Relaxed crystal structures

Mg3Ga2Se6 (R3), relaxed in r2SCANh:
{"group": "R3", "cell": {"a": 7.142, "c": 19.744}, "sites": [["Mg", "9b", 0.0056, 0.3144, 0], ["Ga", "3a", 0, 0, 0.1687], ["Ga", "3a", 0, 0, 0.5051], ["Se", "3a", 0, 0, 0.2913], ["Se", "3a", 0, 0, 0.6284], ["Se", "3a", 0, 0, 0.9469], ["Se", "9b", 0.0234, 0.3349, 0.1315]]}

AgMg2GaSe4 (I-42m), relaxed in r2SCAN+rVV10:
{"group": "I-42m", "cell": {"a": 5.987, "c": 11.27}, "sites": [["Ag", "2a", 0, 0, 0], ["Mg", "4d", 0, 0.5, 0.25], ["Ga", "2b", 0, 0, 0.5], ["Se", "8i", 0.2324, 0.2324, 0.3769]]}

Mg2Ga2Se5 (P-3m1), relaxed in r2SCAN+rVV10:
{"group": "P-3m1", "cell": {"a": 3.881, "c": 16.001}, "sites": [["Mg", "2d", "1/3", "2/3", 0.0995], ["Ga", "2d", "1/3", "2/3", 0.6696], ["Se", "1a", 0, 0, 0], ["Se", "2d", "1/3", "2/3", 0.3978], ["Se", "2d", "1/3", "2/3", 0.8137]]}
